Relaxed surfaces of Ni2Ge (Pnma)

Miller indices refer to the conventional cell with roughly a = 5.1 Å, b = 3.8 Å, c = 7.2 Å. A slab's termination, or an adsorbate's site, needn't be the most stable one. Unless it was free, the lattice is the bulk crystal's, which may come from another functional.

A (100) slab with N added as an adsorbate (Ge16NNi32), relaxed in RPBE with the first 32 atoms held:
49
Lattice="-7.7336 0 0 -3.8668 -7.3375 0 0 0 23.9371" pbc="T T F"
Ni -6.767 -1.422 6.035
Ni -2.9 -1.422 6.035
Ge -8.7 -2.733 6.439
Ge -4.834 -2.733 6.439
Ge -10.634 -6.431 6.514
Ge -6.767 -6.431 6.514
Ni -6.767 -4.035 6.725
Ni -2.9 -4.035 6.725
Ni -4.834 -0.401 7.287
Ni -0.967 -0.401 7.287
Ni -8.7 -5.244 7.839
Ni -4.834 -5.244 7.839
Ni -6.767 -2.104 8.454
Ni -2.9 -2.104 8.454
Ni -10.634 -6.862 8.948
Ni -6.767 -6.862 8.948
Ge -6.767 -4.45 9.143
Ge -2.9 -4.45 9.143
Ge -4.834 -0.86 9.603
Ge -0.967 -0.86 9.603
Ni -8.7 -3.221 9.916
Ni -4.834 -3.221 9.916
Ni -8.7 -5.846 10.419
Ni -4.834 -5.846 10.419
Ni -6.767 -1.492 11.018
Ni -2.9 -1.492 11.018
Ni -6.767 -4.116 11.521
Ni -2.9 -4.116 11.521
Ge -10.634 -6.477 11.834
Ge -6.767 -6.477 11.834
Ge -8.7 -2.888 12.294
Ge -4.834 -2.888 12.294
Ni -4.846 -0.467 12.469
Ni -0.955 -0.467 12.469
Ni -8.683 -5.231 13.028
Ni -4.851 -5.231 13.028
Ni -2.9 -2.018 13.532
Ni -6.767 -2.08 13.612
Ni -6.767 -6.981 14.195
Ni -10.634 -6.867 14.191
Ge -6.767 -4.335 14.558
Ni -8.851 -3.277 14.724
Ni -4.683 -3.277 14.724
Ge -4.904 -0.915 14.887
Ge -0.896 -0.915 14.887
Ge -2.9 -4.724 15.201
Ni -8.579 -5.922 15.481
Ni -4.955 -5.922 15.481
N -6.767 -5.826 15.842

A (100) slab with N added as an adsorbate (Ge16NNi32), relaxed in RPBE with the first 32 atoms held:
49
Lattice="-7.7336 0 0 -3.8668 -7.3375 0 0 0 23.9371" pbc="T T F"
Ni -6.767 -1.422 6.035
Ni -2.9 -1.422 6.035
Ge -8.7 -2.733 6.439
Ge -4.834 -2.733 6.439
Ge -10.634 -6.431 6.514
Ge -6.767 -6.431 6.514
Ni -6.767 -4.035 6.725
Ni -2.9 -4.035 6.725
Ni -4.834 -0.401 7.287
Ni -0.967 -0.401 7.287
Ni -8.7 -5.244 7.839
Ni -4.834 -5.244 7.839
Ni -6.767 -2.104 8.454
Ni -2.9 -2.104 8.454
Ni -10.634 -6.862 8.948
Ni -6.767 -6.862 8.948
Ge -6.767 -4.45 9.143
Ge -2.9 -4.45 9.143
Ge -4.834 -0.86 9.603
Ge -0.967 -0.86 9.603
Ni -8.7 -3.221 9.916
Ni -4.834 -3.221 9.916
Ni -8.7 -5.846 10.419
Ni -4.834 -5.846 10.419
Ni -6.767 -1.492 11.018
Ni -2.9 -1.492 11.018
Ni -6.767 -4.116 11.521
Ni -2.9 -4.116 11.521
Ge -10.634 -6.477 11.834
Ge -6.767 -6.477 11.834
Ge -8.7 -2.888 12.294
Ge -4.834 -2.888 12.294
Ni -4.83 -0.477 12.484
Ni -0.948 -0.479 12.48
Ni -8.738 -5.226 12.964
Ni -4.821 -5.2 13.031
Ni -2.945 -2.252 13.635
Ni -6.7 -2.023 13.589
Ni -6.736 -7.079 14.108
Ni -10.67 -6.817 14.189
Ge -6.791 -4.659 14.456
Ni -8.58 -3.219 14.709
Ge -4.869 -0.899 14.924
Ni -4.949 -3.284 15.035
Ge -0.947 -0.878 14.95
Ge -2.699 -4.524 15.078
Ni -8.575 -5.938 15.363
Ni -4.974 -5.857 15.496
N -4.152 -4.43 16.248
